Relaxed structures from a DFT study of SiMe3F adsorbed on amorphous SiO2 with 4.1 OH per nm²

They can include metastable forms and reference structures, such as a clean host or a free molecule. Learned potentials proposed many of the starting structures, and made any amorphous part.

A slab (C3FH21O60Si30), relaxed in r2SCAN+rVV10 with the first 34 atoms held:
115
Lattice="12.0481 0 0 -0.1842 12.0409 0 0 0 32" pbc="T T F"
H 6.495 8.504 5
H 1.397 2.37 5.221
H 5.891 4.253 5.189
H 11.44 11.547 5.236
O 0.269 11.591 5.618
O 0.771 2.226 5.933
O 8.161 3.645 6.092
H 10.633 4.226 6.212
Si 6.606 3.958 6.436
Si 6.571 8.685 6.449
Si 0.771 0.764 6.654
O 7.192 10.182 6.744
H 2.94 4.14 6.884
Si 9.444 3.98 7.027
O 5.941 2.668 7.147
O 7.549 7.546 7.092
O 5.076 8.57 7.086
O 2.237 0.405 7.21
O 6.488 5.182 7.481
O 9.145 0.083 7.704
O 11.695 0.874 7.784
O 9.067 5.368 7.81
O 3.884 10.753 7.875
O 9.703 2.679 7.951
Si 7.654 6.183 7.968
Si 7.948 10.878 8
Si 3.326 0.06 8.346
Si 10.2 1.178 8.301
Si 4.285 9.267 8.312
O 8.806 9.659 8.647
O 2.967 8.441 8.835
O 6.863 11.426 9.101
O 5.329 9.28 9.562
O 2.308 11.819 9.685
Si 3.017 4.296 8.328
O 3.016 5.892 8.457
O 4.471 1.164 8.66
Si 5.366 2.514 8.669
O 4.385 3.747 8.991
O 1.806 3.589 9.142
O 7.322 6.418 9.537
Si 2.848 7.019 9.571
O 6.53 2.618 9.808
O 10.351 1.098 9.903
Si 9.195 9.472 10.216
O 1.406 6.779 10.274
O 11.728 3.285 10.537
O 10.677 10.003 10.504
O 4.133 7.029 10.576
Si 1.296 3.315 10.657
O 9 7.959 10.716
Si 7.107 11.492 10.704
O 9.041 3.183 10.773
Si 10.454 2.371 10.91
Si 4.961 8.4 10.911
O 7.968 0.86 11.043
Si 7.61 2.434 11.007
Si 7.657 7.078 10.968
Si 2.007 0.283 11.138
O 8.173 10.357 11.104
O 1.948 1.919 11.207
O 0.329 11.793 11.374
O 6.406 7.99 11.495
O 1.701 4.573 11.628
O 5.863 11.326 11.724
Si 1.187 6.123 11.75
Si 11.418 10.587 11.816
O 3.975 9.26 11.853
O 7.947 6.042 12.168
O 2.766 11.626 12.262
O 10.733 1.844 12.402
O 11.727 6.144 12.356
O 0.223 9.333 12.373
O 7.127 2.761 12.517
H 4.166 4.78 12.596
O 1.973 7.201 12.693
O 10.352 11.24 12.879
Si 3.372 10.283 12.955
Si 1.174 8.464 13.364
H 8.006 10.373 13.438
Si 5.958 11.273 13.374
Si 10.314 0.721 13.475
H 2.88 2.16 13.577
C 4.456 4.996 13.626
H 4.51 6.08 13.749
Si 8.265 6.433 13.728
O 8.766 0.989 13.841
H 5.464 4.597 13.77
O 9.719 7.175 13.754
O 7.14 10.256 13.849
Si 7.381 1.865 13.876
Si 11.217 6.6 13.852
O 2.285 9.509 13.884
O 4.575 10.685 13.939
O 6.244 0.723 13.951
H 7.037 8.289 14.154
O 7.13 7.354 14.389
O 0.162 7.769 14.425
C 3.127 2.39 14.615
F 1.816 4.85 14.631
O 8.402 5.07 14.609
O 11.289 0.951 14.747
H 4.057 1.87 14.859
Si 3.317 4.216 14.861
H 9.314 4.903 14.907
O 11.145 5.322 14.854
H -0.07 4.853 14.999
H 7.554 3.703 15.075
H 2.334 1.984 15.248
O 7.229 2.784 15.173
H 11.213 0.367 15.503
C 3.79 4.654 16.597
H 3.836 5.736 16.737
H 4.778 4.245 16.823
H 3.085 4.246 17.325

A slab (C3FH21O60Si30), relaxed in r2SCAN+rVV10 with the first 34 atoms held:
115
Lattice="12.0481 0 0 -0.1842 12.0409 0 0 0 32" pbc="T T F"
H 6.495 8.504 5
H 1.397 2.37 5.221
H 5.891 4.253 5.189
H 11.44 11.547 5.236
O 0.269 11.591 5.618
O 0.771 2.226 5.933
O 8.161 3.645 6.092
H 10.633 4.226 6.212
Si 6.606 3.958 6.436
Si 6.571 8.685 6.449
Si 0.771 0.764 6.654
O 7.192 10.182 6.744
H 2.94 4.14 6.884
Si 9.444 3.98 7.027
O 5.941 2.668 7.147
O 7.549 7.546 7.092
O 5.076 8.57 7.086
O 2.237 0.405 7.21
O 6.488 5.182 7.481
O 9.145 0.083 7.704
O 11.695 0.874 7.784
O 9.067 5.368 7.81
O 3.884 10.753 7.875
O 9.703 2.679 7.951
Si 7.654 6.183 7.968
Si 7.948 10.878 8
Si 3.326 0.06 8.346
Si 10.2 1.178 8.301
Si 4.285 9.267 8.312
O 8.806 9.659 8.647
O 2.967 8.441 8.835
O 6.863 11.426 9.101
O 5.329 9.28 9.562
O 2.308 11.819 9.685
Si 3.016 4.296 8.329
O 3.018 5.892 8.459
O 4.471 1.163 8.66
Si 5.365 2.514 8.668
O 4.383 3.745 8.991
O 1.804 3.592 9.146
O 7.321 6.418 9.536
Si 2.849 7.02 9.571
O 6.531 2.618 9.805
O 10.346 1.094 9.903
Si 9.197 9.471 10.215
O 1.406 6.78 10.273
O 11.727 3.274 10.545
O 10.681 9.998 10.5
O 4.133 7.03 10.577
Si 1.294 3.314 10.661
O 8.999 7.959 10.716
Si 7.107 11.49 10.704
O 9.041 3.179 10.777
Si 10.452 2.361 10.917
Si 4.96 8.401 10.912
Si 7.608 2.435 11.007
Si 7.655 7.08 10.967
Si 2.009 0.284 11.139
O 7.961 0.86 11.052
O 8.177 10.359 11.103
O 1.952 1.92 11.21
O 0.33 11.795 11.369
O 6.405 7.992 11.494
O 1.693 4.574 11.633
Si 1.182 6.126 11.749
O 5.863 11.319 11.723
Si 11.422 10.585 11.81
O 3.974 9.261 11.853
O 7.942 6.043 12.168
O 11.72 6.151 12.35
O 2.767 11.627 12.264
O 10.726 1.829 12.408
O 0.23 9.334 12.366
O 7.117 2.772 12.513
H 4.143 4.773 12.6
O 1.969 7.198 12.697
O 10.354 11.238 12.866
Si 3.372 10.283 12.957
Si 1.174 8.467 13.365
Si 5.959 11.273 13.373
Si 10.302 0.7 13.484
H 8.016 10.382 13.47
H 2.809 2.167 13.604
C 4.443 4.995 13.626
H 4.482 6.079 13.747
Si 8.258 6.439 13.726
H 5.457 4.609 13.76
Si 11.213 6.608 13.847
O 9.713 7.175 13.753
O 6.242 0.726 13.942
O 8.765 1.021 13.856
Si 7.369 1.877 13.872
O 2.288 9.507 13.885
O 7.14 10.26 13.855
O 4.577 10.685 13.939
H 7.035 8.296 14.161
O 7.124 7.358 14.388
O 0.158 7.772 14.422
C 3.13 2.383 14.624
O 8.396 5.074 14.609
F 1.821 4.838 14.678
O 11.248 0.763 14.794
H 4.076 1.862 14.792
O 11.159 5.325 14.849
Si 3.329 4.205 14.878
H 9.305 4.919 14.917
H -0.031 4.908 15.013
H 7.533 3.716 15.068
O 7.209 2.797 15.169
H 2.39 1.959 15.307
H 11.026 1.387 15.486
C 3.833 4.639 16.607
H 3.892 5.72 16.745
H 4.822 4.222 16.815
H 3.139 4.235 17.346

A slab (C3FH21O60Si30), relaxed in r2SCAN+rVV10 with the first 34 atoms held:
115
Lattice="12.0481 0 0 -0.1842 12.0409 0 0 0 32" pbc="T T F"
H 6.495 8.504 5
H 1.397 2.37 5.221
H 5.891 4.253 5.189
H 11.44 11.547 5.236
O 0.269 11.591 5.618
O 0.771 2.226 5.933
O 8.161 3.645 6.092
H 10.633 4.226 6.212
Si 6.606 3.958 6.436
Si 6.571 8.685 6.449
Si 0.771 0.764 6.654
O 7.192 10.182 6.744
H 2.94 4.14 6.884
Si 9.444 3.98 7.027
O 5.941 2.668 7.147
O 7.549 7.546 7.092
O 5.076 8.57 7.086
O 2.237 0.405 7.21
O 6.488 5.182 7.481
O 9.145 0.083 7.704
O 11.695 0.874 7.784
O 9.067 5.368 7.81
O 3.884 10.753 7.875
O 9.703 2.679 7.951
Si 7.654 6.183 7.968
Si 7.948 10.878 8
Si 3.326 0.06 8.346
Si 10.2 1.178 8.301
Si 4.285 9.267 8.312
O 8.806 9.659 8.647
O 2.967 8.441 8.835
O 6.863 11.426 9.101
O 5.329 9.28 9.562
O 2.308 11.819 9.685
Si 3.016 4.296 8.329
O 3.018 5.892 8.458
O 4.472 1.163 8.66
Si 5.365 2.514 8.668
O 4.383 3.745 8.992
O 1.803 3.592 9.145
O 7.321 6.418 9.537
Si 2.849 7.019 9.571
O 6.531 2.618 9.804
O 10.346 1.094 9.903
Si 9.198 9.472 10.215
O 1.405 6.78 10.273
O 11.728 3.275 10.545
O 10.682 9.999 10.5
O 4.133 7.03 10.578
Si 1.295 3.315 10.661
O 9 7.959 10.715
Si 7.107 11.49 10.704
O 9.042 3.179 10.777
Si 10.452 2.362 10.916
Si 4.961 8.401 10.912
Si 7.608 2.435 11.006
Si 7.655 7.08 10.967
Si 2.009 0.284 11.139
O 7.961 0.861 11.051
O 8.178 10.36 11.103
O 1.954 1.92 11.21
O 0.33 11.797 11.369
O 6.406 7.993 11.494
O 1.695 4.575 11.633
Si 1.181 6.126 11.749
O 5.864 11.318 11.724
Si 11.423 10.587 11.811
O 3.974 9.261 11.853
O 7.942 6.044 12.169
O 11.719 6.152 12.35
O 2.766 11.627 12.264
O 10.726 1.83 12.407
O 0.231 9.336 12.366
O 7.117 2.772 12.512
H 4.151 4.834 12.63
O 1.969 7.199 12.696
O 10.355 11.239 12.868
Si 3.373 10.283 12.957
Si 1.175 8.468 13.365
Si 5.96 11.273 13.374
Si 10.304 0.701 13.484
H 8.018 10.386 13.483
H 2.917 2.179 13.578
C 4.446 5.033 13.662
Si 8.258 6.442 13.726
H 5.455 4.633 13.794
H 4.496 6.114 13.805
Si 11.212 6.61 13.846
O 9.713 7.18 13.752
O 6.243 0.727 13.942
O 8.766 1.021 13.856
Si 7.371 1.878 13.871
O 2.289 9.507 13.885
O 7.139 10.26 13.859
O 4.576 10.686 13.939
H 7.035 8.3 14.164
O 7.123 7.361 14.388
O 0.158 7.773 14.422
C 3.174 2.394 14.617
O 8.398 5.079 14.61
F 1.806 4.822 14.662
O 11.251 0.766 14.793
H 4.123 1.895 14.831
O 11.153 5.328 14.85
Si 3.322 4.218 14.888
H 9.31 4.922 14.912
H -0.038 4.908 15.014
H 7.532 3.719 15.067
O 7.209 2.8 15.168
H 2.408 1.947 15.254
H 11.031 1.394 15.483
C 3.777 4.657 16.63
H 3.787 5.739 16.775
H 4.778 4.281 16.855
H 3.087 4.221 17.355

A slab (C3FH21O60Si30), relaxed in r2SCAN+rVV10 with the first 34 atoms held:
115
Lattice="12.0481 0 0 -0.1842 12.0409 0 0 0 32" pbc="T T F"
H 6.495 8.504 5
H 1.397 2.37 5.221
H 5.891 4.253 5.189
H 11.44 11.547 5.236
O 0.269 11.591 5.618
O 0.771 2.226 5.933
O 8.161 3.645 6.092
H 10.633 4.226 6.212
Si 6.606 3.958 6.436
Si 6.571 8.685 6.449
Si 0.771 0.764 6.654
O 7.192 10.182 6.744
H 2.94 4.14 6.884
Si 9.444 3.98 7.027
O 5.941 2.668 7.147
O 7.549 7.546 7.092
O 5.076 8.57 7.086
O 2.237 0.405 7.21
O 6.488 5.182 7.481
O 9.145 0.083 7.704
O 11.695 0.874 7.784
O 9.067 5.368 7.81
O 3.884 10.753 7.875
O 9.703 2.679 7.951
Si 7.654 6.183 7.968
Si 7.948 10.878 8
Si 3.326 0.06 8.346
Si 10.2 1.178 8.301
Si 4.285 9.267 8.312
O 8.806 9.659 8.647
O 2.967 8.441 8.835
O 6.863 11.426 9.101
O 5.329 9.28 9.562
O 2.308 11.819 9.685
Si 3.017 4.292 8.329
O 3.01 5.888 8.46
O 4.469 1.165 8.66
Si 5.366 2.514 8.669
O 4.388 3.748 8.988
O 1.812 3.58 9.149
O 7.321 6.417 9.536
Si 2.85 7.02 9.569
O 6.523 2.614 9.815
O 10.35 1.096 9.901
Si 9.195 9.471 10.216
O 1.401 6.794 10.266
O 11.724 3.284 10.53
O 10.678 9.997 10.511
O 4.132 7.026 10.576
Si 1.291 3.31 10.661
O 9.002 7.956 10.712
Si 7.107 11.49 10.706
O 9.033 3.187 10.755
Si 10.445 2.375 10.9
Si 4.962 8.397 10.909
O 7.968 0.859 11.043
Si 7.609 2.432 11.01
Si 7.658 7.078 10.967
Si 2.003 0.278 11.14
O 8.172 10.355 11.102
O 1.939 1.914 11.224
O 0.329 11.781 11.381
O 6.406 7.989 11.491
O 1.684 4.578 11.628
Si 1.168 6.126 11.73
O 5.863 11.324 11.726
O 3.97 9.255 11.848
Si 11.413 10.578 11.828
O 7.949 6.044 12.169
O 11.705 6.147 12.329
O 2.762 11.621 12.268
O 10.713 1.856 12.394
O 0.213 9.319 12.386
O 7.144 2.759 12.525
O 1.959 7.172 12.706
O 10.347 11.239 12.882
Si 3.371 10.272 12.955
H 3.734 3.043 13.06
Si 1.166 8.449 13.373
Si 5.958 11.275 13.378
Si 10.329 0.72 13.478
H 8.029 10.429 13.558
H 3.629 4.691 13.698
Si 8.25 6.44 13.731
Si 11.201 6.582 13.835
O 9.71 7.173 13.769
O 8.779 0.978 13.853
Si 7.397 1.858 13.883
O 2.285 9.49 13.881
O 7.13 10.255 13.863
O 4.572 10.682 13.935
O 6.245 0.726 13.95
C 3.765 3.643 13.972
H 7.026 8.301 14.15
H 4.765 3.539 14.405
O 7.111 7.363 14.377
O 0.158 7.732 14.427
F 1.009 3.266 14.577
O 8.378 5.079 14.618
H 2.45 0.686 14.652
O 11.318 0.866 14.746
H 11.838 4.603 14.749
H 11.831 1.679 14.799
O 11.141 5.274 14.8
H 9.294 4.906 14.897
H 7.545 3.703 15.076
O 7.247 2.776 15.181
Si 2.531 3.069 15.221
C 2.655 1.256 15.561
H 3.667 0.998 15.883
H 1.955 0.926 16.33
H 2.355 5.177 16.492
C 2.526 4.127 16.741
H 3.49 4.066 17.249
H 1.755 3.816 17.449

A slab (C3FH21O60Si30), relaxed in r2SCAN+rVV10 with the first 34 atoms held:
115
Lattice="12.0481 0 0 -0.1842 12.0409 0 0 0 32" pbc="T T F"
H 6.495 8.504 5
H 1.397 2.37 5.221
H 5.891 4.253 5.189
H 11.44 11.547 5.236
O 0.269 11.591 5.618
O 0.771 2.226 5.933
O 8.161 3.645 6.092
H 10.633 4.226 6.212
Si 6.606 3.958 6.436
Si 6.571 8.685 6.449
Si 0.771 0.764 6.654
O 7.192 10.182 6.744
H 2.94 4.14 6.884
Si 9.444 3.98 7.027
O 5.941 2.668 7.147
O 7.549 7.546 7.092
O 5.076 8.57 7.086
O 2.237 0.405 7.21
O 6.488 5.182 7.481
O 9.145 0.083 7.704
O 11.695 0.874 7.784
O 9.067 5.368 7.81
O 3.884 10.753 7.875
O 9.703 2.679 7.951
Si 7.654 6.183 7.968
Si 7.948 10.878 8
Si 3.326 0.06 8.346
Si 10.2 1.178 8.301
Si 4.285 9.267 8.312
O 8.806 9.659 8.647
O 2.967 8.441 8.835
O 6.863 11.426 9.101
O 5.329 9.28 9.562
O 2.308 11.819 9.685
Si 3.015 4.295 8.328
O 3.002 5.89 8.468
O 4.472 1.165 8.659
Si 5.366 2.515 8.67
O 4.384 3.749 8.988
O 1.802 3.587 9.14
O 7.317 6.414 9.536
Si 2.845 7.023 9.575
O 6.527 2.624 9.814
O 10.356 1.096 9.901
Si 9.193 9.467 10.215
O 1.398 6.803 10.283
O 11.723 3.291 10.539
O 10.683 9.98 10.497
O 4.127 7.03 10.582
Si 1.292 3.308 10.652
O 8.995 7.953 10.712
Si 7.108 11.491 10.705
O 9.046 3.181 10.774
Si 10.456 2.366 10.909
Si 4.959 8.402 10.912
O 7.978 0.859 11.022
Si 7.616 2.43 11.006
Si 7.649 7.078 10.965
Si 2.009 0.283 11.14
O 8.177 10.357 11.105
O 1.931 1.914 11.201
O 0.33 11.779 11.355
O 6.405 7.997 11.488
O 1.689 4.576 11.623
Si 1.168 6.123 11.742
O 5.869 11.344 11.736
Si 11.444 10.558 11.798
O 3.976 9.257 11.86
O 7.924 6.047 12.174
O 0.259 9.302 12.338
O 2.749 11.605 12.261
O 10.743 1.827 12.398
O 11.708 6.139 12.356
O 7.157 2.739 12.527
O 1.967 7.153 12.728
O 10.396 11.199 12.883
Si 3.37 10.28 12.961
H 4.067 5.091 13.079
Si 1.182 8.446 13.365
Si 5.953 11.286 13.388
Si 10.344 0.683 13.459
H 8.004 10.399 13.49
H 5.543 4.343 13.68
Si 8.221 6.478 13.728
O 9.685 7.214 13.732
O 8.784 0.901 13.798
F 3.516 2.123 13.763
Si 11.174 6.624 13.836
Si 7.437 1.831 13.873
O 2.291 9.487 13.891
O 7.123 10.249 13.854
O 4.568 10.695 13.943
O 6.27 0.723 13.989
H 1.35 4.05 13.997
C 4.561 4.715 13.978
H 7.011 8.356 14.126
O 7.093 7.419 14.363
O 0.141 7.77 14.416
O 8.344 5.139 14.645
O 11.303 0.937 14.739
H 4.715 5.562 14.651
Si 3.561 3.372 14.779
H 9.26 4.974 14.934
O 11.058 5.358 14.854
H 7.617 3.703 15.042
C 1.783 3.916 14.992
H 11.821 4.781 14.988
O 7.409 2.754 15.174
H 11.291 0.303 15.457
H 1.201 3.163 15.529
H 1.755 4.862 15.542
H 5.275 2.453 16.298
C 4.241 2.781 16.396
H 3.647 1.948 16.779
H 4.213 3.582 17.14
